Relaxed structures from a DFT study of the fcc Cu(111) / 2 atomic planes of hcp Ru(0001) / fcc Cu(111) junction

They can include metastable forms and reference structures, such as a clean host or a free molecule. Learned potentials proposed many of the starting structures, and made any amorphous part.

The stack (Cu128Ru24), relaxed in r2SCAN under constraints:
152
Lattice="9.2 0 0 -4.6 7.9674 0 0 0 37" pbc="T T F"
Cu 5.308 0.204 6.5
Cu 2.831 0.817 6.5
Cu 0.354 1.43 6.5
Cu 7.077 2.043 6.5
Cu 4.6 2.656 6.5
Cu 2.123 3.269 6.5
Cu -0.354 3.882 6.5
Cu 6.369 4.494 6.5
Cu 3.892 5.107 6.5
Cu 1.415 5.72 6.5
Cu -1.062 6.333 6.5
Cu -3.538 6.946 6.5
Cu 3.185 7.559 6.5
Cu 1.415 0.409 8.551
Cu 8.138 1.021 8.551
Cu 5.662 1.634 8.551
Cu 3.185 2.247 8.551
Cu 0.708 2.86 8.551
Cu -1.769 3.473 8.551
Cu 4.954 4.086 8.551
Cu 2.477 4.699 8.551
Cu 0 5.312 8.551
Cu -2.477 5.925 8.551
Cu 4.246 6.537 8.551
Cu 1.769 7.15 8.551
Cu -0.708 7.763 8.551
Cu 6.726 0.597 10.599
Cu 4.274 1.249 10.585
Cu 1.777 1.828 10.557
Cu -0.708 2.417 10.584
Cu 6.032 3.064 10.613
Cu 3.533 3.692 10.577
Cu 1.014 4.301 10.567
Cu -1.434 4.904 10.614
Cu 5.298 5.507 10.62
Cu 2.794 6.12 10.598
Cu 0.332 6.761 10.602
Cu -2.121 7.36 10.606
Cu 4.595 7.924 10.59
Cu 2.043 3.304 12.532
Cu 2.934 0.897 12.609
Cu 0.436 1.328 12.585
Cu 4.578 2.776 12.645
Cu -0.435 3.763 12.634
Cu 5.325 0.245 12.678
Cu 7.088 1.975 12.666
Cu 6.339 4.498 12.698
Cu 3.812 5.165 12.658
Cu 1.299 5.706 12.654
Cu -1.062 6.319 12.677
Cu -3.458 6.935 12.682
Cu 3.184 7.521 12.672
Cu 2.179 0.439 14.784
Cu 6.886 0.523 14.751
Cu 4.582 1.689 14.759
Cu -0.048 1.954 14.785
Cu 2.4 3.096 14.819
Cu 6.944 3.211 14.755
Cu 4.685 4.404 14.758
Cu 0.123 4.578 14.774
Cu -2.31 5.826 14.763
Cu 2.425 5.808 14.764
Cu 0.025 7.106 14.762
Cu 4.554 7.163 14.767
Ru 0.764 0.503 16.942
Ru 5.388 0.488 16.923
Ru 3.082 1.803 16.936
Ru 7.672 1.83 16.915
Ru 5.383 3.134 16.911
Ru 0.786 3.165 16.929
Ru -1.508 4.49 16.922
Ru 3.094 4.479 16.93
Ru 0.802 5.823 16.936
Ru 5.381 5.809 16.936
Ru -1.516 7.139 16.942
Ru 3.084 7.144 16.929
Ru 2.308 0.498 19.005
Ru 6.92 0.502 18.986
Ru 0.002 1.836 18.983
Ru 4.62 1.817 18.981
Ru 2.315 3.147 18.985
Ru 6.914 3.155 18.972
Ru 0.019 4.49 18.986
Ru 4.623 4.462 18.982
Ru -2.282 5.805 18.995
Ru 2.331 5.811 18.988
Ru 0.025 7.142 18.998
Ru 4.615 7.134 19.001
Cu 1.608 4.524 21.123
Cu 3.817 0.468 21.187
Cu 8.434 0.536 21.187
Cu 1.395 1.838 21.17
Cu 6.137 1.8 21.187
Cu 3.795 2.989 21.169
Cu -0.807 3.279 21.174
Cu 6.171 4.445 21.182
Cu 3.961 5.69 21.182
Cu -0.684 5.912 21.186
Cu -3.068 7.117 21.193
Cu 1.695 7.154 21.188
Cu 0.438 0.067 23.268
Cu 7.085 0.672 23.268
Cu 4.683 1.357 23.276
Cu 2.297 1.927 23.335
Cu -0.236 2.417 23.308
Cu 6.433 3.128 23.274
Cu 3.942 3.883 23.338
Cu -1.058 4.868 23.294
Cu 5.672 5.636 23.256
Cu 3.111 6.257 23.315
Cu 0.648 6.764 23.3
Cu -1.713 7.4 23.258
Cu 1.419 4.315 23.428
Cu 1.817 0.468 25.34
Cu 8.529 1.056 25.347
Cu 6.068 1.708 25.348
Cu 5.38 4.167 25.346
Cu -2.081 5.992 25.33
Cu 4.633 6.602 25.334
Cu -0.325 7.854 25.338
Cu 3.611 2.341 25.366
Cu 1.113 2.894 25.386
Cu -1.356 3.512 25.35
Cu 2.871 4.785 25.385
Cu 0.368 5.383 25.376
Cu 2.13 7.227 25.357
Cu 5.71 0.275 27.396
Cu 3.233 0.888 27.396
Cu 0.756 1.501 27.396
Cu 7.479 2.114 27.396
Cu 5.002 2.727 27.396
Cu 2.525 3.34 27.396
Cu 0.048 3.953 27.396
Cu -2.429 4.566 27.396
Cu 4.294 5.179 27.396
Cu 1.817 5.791 27.396
Cu -0.66 6.404 27.396
Cu -3.137 7.017 27.396
Cu 3.587 7.63 27.396
Cu 0.402 0.071 29.447
Cu 7.125 0.684 29.447
Cu 4.648 1.297 29.447
Cu 2.171 1.91 29.447
Cu -0.306 2.523 29.447
Cu 6.417 3.136 29.447
Cu 3.94 3.748 29.447
Cu 1.463 4.361 29.447
Cu -1.014 4.974 29.447
Cu 5.71 5.587 29.447
Cu 3.233 6.2 29.447
Cu 0.756 6.813 29.447
Cu -1.721 7.426 29.447

The stack (Cu128Ru24), relaxed in r2SCAN under constraints:
152
Lattice="9.2 0 0 -4.6 7.9674 0 0 0 37" pbc="T T F"
Cu 5.308 0.204 6.5
Cu 2.831 0.817 6.5
Cu 0.354 1.43 6.5
Cu 7.077 2.043 6.5
Cu 4.6 2.656 6.5
Cu 2.123 3.269 6.5
Cu -0.354 3.882 6.5
Cu 6.369 4.494 6.5
Cu 3.892 5.107 6.5
Cu 1.415 5.72 6.5
Cu -1.062 6.333 6.5
Cu -3.538 6.946 6.5
Cu 3.185 7.559 6.5
Cu 1.415 0.409 8.551
Cu 8.138 1.021 8.551
Cu 5.662 1.634 8.551
Cu 3.185 2.247 8.551
Cu 0.708 2.86 8.551
Cu -1.769 3.473 8.551
Cu 4.954 4.086 8.551
Cu 2.477 4.699 8.551
Cu 0 5.312 8.551
Cu -2.477 5.925 8.551
Cu 4.246 6.537 8.551
Cu 1.769 7.15 8.551
Cu -0.708 7.763 8.551
Cu 9.175 0.009 10.594
Cu 6.719 0.583 10.593
Cu 4.249 1.211 10.605
Cu 1.752 1.833 10.608
Cu -0.75 2.447 10.579
Cu 5.993 3.073 10.591
Cu 3.539 3.685 10.608
Cu 1.055 4.263 10.593
Cu -1.42 4.897 10.584
Cu 5.324 5.545 10.579
Cu 2.85 6.136 10.594
Cu 0.369 6.701 10.576
Cu -2.106 7.358 10.593
Cu 5.312 0.051 12.605
Cu 0.213 1.488 12.612
Cu 6.938 1.975 12.605
Cu 6.372 4.55 12.645
Cu 4.011 5.187 12.614
Cu 1.532 5.631 12.605
Cu -1.019 6.293 12.646
Cu -3.529 7.092 12.605
Cu 2.795 0.852 12.655
Cu 4.581 2.607 12.652
Cu 2.165 3.276 12.657
Cu -0.412 3.853 12.65
Cu 3.193 7.569 14.463
Cu 0.996 0.807 14.713
Cu 5.541 1.079 14.695
Cu -1.26 2.265 14.707
Cu 3.18 2.255 14.715
Cu 0.884 3.575 14.724
Cu 5.458 3.597 14.709
Cu -1.42 4.903 14.704
Cu 3.022 4.892 14.718
Cu 5.414 6.108 14.714
Cu 0.803 6.353 14.712
Cu -1.404 7.56 14.711
Ru 7.032 0.918 16.804
Ru 7.002 3.571 16.847
Ru 2.419 6.271 16.83
Ru 4.711 7.569 16.834
Ru 2.448 0.918 16.883
Ru 0.137 2.242 16.871
Ru 4.716 2.255 16.865
Ru 2.42 3.571 16.889
Ru 0.111 4.904 16.865
Ru 4.695 4.907 16.872
Ru -2.182 6.23 16.862
Ru 0.127 7.582 16.855
Ru 0.921 0.945 18.91
Ru 5.504 0.916 18.898
Ru 3.184 2.25 18.938
Ru 7.776 2.268 18.892
Ru 0.884 3.577 18.93
Ru 5.431 3.586 18.91
Ru -1.433 4.876 18.89
Ru 3.158 4.936 18.918
Ru 0.907 6.21 18.898
Ru 5.476 6.259 18.87
Ru -1.375 7.518 18.907
Ru 3.207 7.608 18.89
Cu 6.98 1.136 21.118
Cu 0.582 7.384 21.149
Cu 0.132 0.456 21.233
Cu 4.517 1.803 21.153
Cu 1.948 2.401 21.183
Cu -0.423 3.042 21.171
Cu 6.428 3.634 21.201
Cu 3.894 4.144 21.203
Cu 1.344 4.861 21.168
Cu 3.09 6.553 21.183
Cu 2.609 0.037 21.26
Cu -1.1 5.614 21.25
Cu 5.609 6.008 21.327
Cu 4.152 0.36 23.24
Cu -0.822 1.605 23.235
Cu 5.929 2.184 23.217
Cu 3.432 2.772 23.243
Cu 2.051 7.706 23.21
Cu 1.625 0.984 23.284
Cu 0.967 3.437 23.252
Cu -1.478 4.067 23.263
Cu 5.234 4.6 23.294
Cu 2.763 5.22 23.253
Cu 0.308 5.898 23.257
Cu -2.203 6.508 23.313
Cu 4.495 7.073 23.293
Cu 8.049 0.159 25.301
Cu 5.582 0.757 25.288
Cu 3.093 1.364 25.305
Cu 0.607 2 25.312
Cu 7.337 2.609 25.297
Cu 4.863 3.191 25.306
Cu 2.393 3.816 25.306
Cu -0.078 4.45 25.31
Cu -2.56 5.051 25.321
Cu 4.163 5.653 25.319
Cu 1.703 6.28 25.3
Cu -0.778 6.893 25.315
Cu -3.277 7.507 25.326
Cu 0.274 0.563 27.35
Cu 6.997 1.176 27.35
Cu 4.52 1.789 27.35
Cu 2.043 2.402 27.35
Cu -0.434 3.014 27.35
Cu 6.289 3.627 27.35
Cu 3.812 4.24 27.35
Cu 1.335 4.853 27.35
Cu -1.142 5.466 27.35
Cu 5.581 6.079 27.35
Cu 3.105 6.692 27.35
Cu 0.628 7.305 27.35
Cu -1.849 7.918 27.35
Cu 4.166 0.359 29.401
Cu 1.689 0.972 29.401
Cu -0.788 1.584 29.401
Cu 5.935 2.197 29.401
Cu 3.458 2.81 29.401
Cu 0.981 3.423 29.401
Cu -1.495 4.036 29.401
Cu 5.228 4.649 29.401
Cu 2.751 5.262 29.401
Cu 0.274 5.875 29.401
Cu -2.203 6.487 29.401
Cu 4.52 7.1 29.401
Cu 2.043 7.713 29.401

One of the parted halves (Cu65Ru24), relaxed in r2SCAN with the first 26 atoms held:
89
Lattice="9.2 0 0 -4.6 7.9674 0 0 0 37" pbc="T T F"
Cu 5.308 0.204 6.5
Cu 2.831 0.817 6.5
Cu 0.354 1.43 6.5
Cu 7.077 2.043 6.5
Cu 4.6 2.656 6.5
Cu 2.123 3.269 6.5
Cu -0.354 3.882 6.5
Cu 6.369 4.494 6.5
Cu 3.892 5.107 6.5
Cu 1.415 5.72 6.5
Cu -1.062 6.333 6.5
Cu -3.538 6.946 6.5
Cu 3.185 7.559 6.5
Cu 1.415 0.409 8.551
Cu 8.138 1.021 8.551
Cu 5.662 1.634 8.551
Cu 3.185 2.247 8.551
Cu 0.708 2.86 8.551
Cu -1.769 3.473 8.551
Cu 4.954 4.086 8.551
Cu 2.477 4.699 8.551
Cu 0 5.312 8.551
Cu -2.477 5.925 8.551
Cu 4.246 6.537 8.551
Cu 1.769 7.15 8.551
Cu -0.708 7.763 8.551
Cu -0.003 0.005 10.606
Cu 6.717 0.595 10.605
Cu 4.229 1.22 10.594
Cu 1.75 1.853 10.598
Cu -0.726 2.444 10.601
Cu 6.001 3.038 10.593
Cu 3.537 3.675 10.6
Cu 1.061 4.293 10.587
Cu -1.425 4.892 10.576
Cu 5.311 5.509 10.594
Cu 2.849 6.125 10.594
Cu 0.354 6.736 10.58
Cu -2.136 7.363 10.582
Cu 5.263 0.201 12.641
Cu 2.774 0.846 12.637
Cu -0.343 3.891 12.618
Cu 6.368 4.429 12.617
Cu 1.455 5.747 12.614
Cu -1.084 6.333 12.581
Cu -3.541 6.934 12.646
Cu 0.332 1.456 12.679
Cu 7.051 2.005 12.671
Cu 4.571 2.635 12.667
Cu 2.13 3.303 12.659
Cu 3.924 5.091 12.666
Cu 3.199 7.555 12.677
Cu 0.053 5.418 14.58
Cu -2.459 5.759 14.615
Cu -0.902 7.755 14.641
Cu 1.31 0.347 14.715
Cu 5.575 1.615 14.736
Cu 0.781 2.953 14.715
Cu -1.639 3.404 14.678
Cu 2.517 4.801 14.739
Cu 4.264 6.478 14.73
Cu 1.707 7.265 14.693
Cu 8.14 1.013 14.754
Cu 3.114 2.256 14.763
Cu 5.002 3.99 14.754
Ru 2.145 1.074 16.988
Ru 6.734 1.066 16.973
Ru -0.208 2.375 16.97
Ru 4.434 2.412 16.997
Ru 2.103 3.691 16.994
Ru 6.687 3.753 16.991
Ru -0.201 5.025 17
Ru 4.391 5.075 16.992
Ru -2.492 6.426 16.993
Ru 2.121 6.355 16.988
Ru -0.129 7.711 16.992
Ru 4.414 7.73 16.97
Ru 0.594 1.081 19.002
Ru 5.182 1.076 19.018
Ru 2.891 2.407 19.037
Ru 7.457 2.409 19.002
Ru 0.569 3.719 19.01
Ru 5.168 3.736 19.035
Ru 2.881 5.034 19.029
Ru -1.736 5.065 19
Ru 0.588 6.358 19.001
Ru 5.188 6.393 19.008
Ru -1.695 7.729 19.007
Ru 2.884 7.697 18.999

One of the parted halves (Cu65), relaxed in r2SCAN with the first 26 atoms held:
65
Lattice="9.2 0 0 -4.6 7.9674 0 0 0 37" pbc="T T F"
Cu 6.777 0.581 27.474
Cu 4.3 1.194 27.474
Cu 1.823 1.807 27.474
Cu -0.654 2.42 27.474
Cu 6.069 3.032 27.474
Cu 3.593 3.645 27.474
Cu 1.116 4.258 27.474
Cu -1.361 4.871 27.474
Cu 5.362 5.484 27.474
Cu 2.885 6.097 27.474
Cu 0.408 6.71 27.474
Cu -2.069 7.323 27.474
Cu -4.546 7.936 27.474
Cu 5.362 0.172 29.525
Cu 2.885 0.785 29.525
Cu 0.408 1.398 29.525
Cu 7.131 2.011 29.525
Cu 4.654 2.624 29.525
Cu 2.177 3.237 29.525
Cu -0.3 3.85 29.525
Cu 6.423 4.463 29.525
Cu 3.946 5.075 29.525
Cu 1.469 5.688 29.525
Cu -1.007 6.301 29.525
Cu -3.484 6.914 29.525
Cu 3.239 7.527 29.525
Cu 6.782 0.573 21.359
Cu 4.306 1.186 21.361
Cu 1.827 1.798 21.361
Cu -0.648 2.411 21.362
Cu 6.075 3.024 21.361
Cu 3.597 3.636 21.361
Cu 1.122 4.25 21.361
Cu -1.356 4.862 21.361
Cu 5.366 5.475 21.362
Cu 2.889 6.088 21.36
Cu 0.413 6.701 21.361
Cu -2.064 7.314 21.361
Cu -4.542 7.926 21.361
Cu 5.366 0.165 23.386
Cu 2.889 0.778 23.386
Cu 0.412 1.39 23.387
Cu 7.135 2.004 23.387
Cu 4.658 2.616 23.387
Cu 2.181 3.229 23.387
Cu -0.295 3.842 23.387
Cu 6.427 4.455 23.387
Cu 3.95 5.068 23.386
Cu 1.473 5.681 23.387
Cu -1.004 6.293 23.386
Cu -3.48 6.906 23.386
Cu 3.242 7.52 23.386
Cu 1.472 0.373 25.431
Cu 8.194 0.986 25.431
Cu 5.718 1.599 25.431
Cu 3.241 2.211 25.43
Cu 0.764 2.824 25.431
Cu -1.713 3.437 25.431
Cu 5.01 4.051 25.431
Cu 2.533 4.663 25.431
Cu 0.056 5.276 25.431
Cu -2.421 5.889 25.431
Cu 4.302 6.502 25.43
Cu 1.825 7.115 25.431
Cu -0.651 7.727 25.43
